Relaxed surfaces of AuI2Cs3 (P4/mmm)

Miller indices refer to the conventional cell with roughly a = 4.5 Å, c = 13.3 Å. A slab's termination, or an adsorbate's site, needn't be the most stable one. Unless it was free, the lattice is the bulk crystal's, which may come from another functional.

A (103) slab (7 Au, 21 Cs and 14 I atoms), relaxed in r2SCAN+rVV10 with the first 10 atoms held:
42
Lattice="4.4429 0 0 0 18.8216 0 0 0 35.4342" pbc="T T F"
I 0 3.174 14.646
Cs 2.221 6.362 14.697
Cs 2.221 9.257 17.601
Au 0 6.236 17.717
I 0 12.445 17.651
Cs 2.221 15.647 17.717
I 0 0.028 17.783
Cs 2.221 3.215 17.833
Cs 2.221 6.111 20.738
I 0 9.298 20.788
I 0 3.057 8.18
Cs 2.221 6.28 8.308
I 0 9.483 8.293
Cs 2.221 18.61 8.306
Cs 2.221 12.631 8.492
Au 0 15.573 8.581
Cs 2.221 3.12 11.399
Cs 2.221 15.527 11.439
I 0 18.737 11.412
I 0 6.321 11.479
Cs 2.221 9.502 11.512
Au 0 12.513 11.458
Cs 2.221 12.383 14.475
Au 0 9.373 14.569
I 0 15.588 14.567
Cs 2.221 18.804 14.6
Cs 2.221 12.491 20.834
Au 0 3.1 20.866
I 0 15.707 20.867
Cs 2.221 0.089 20.959
Cs 2.221 2.97 23.923
I 0 6.152 23.955
Cs 2.221 9.353 24.035
I 0 12.557 24.022
Cs 2.221 15.767 23.995
Au 0 18.781 23.977
Au 0 15.722 26.853
Cs 2.221 18.663 26.943
I 0 2.99 27.141
Cs 2.221 6.192 27.126
Cs 2.221 12.684 27.129
I 0 9.416 27.254
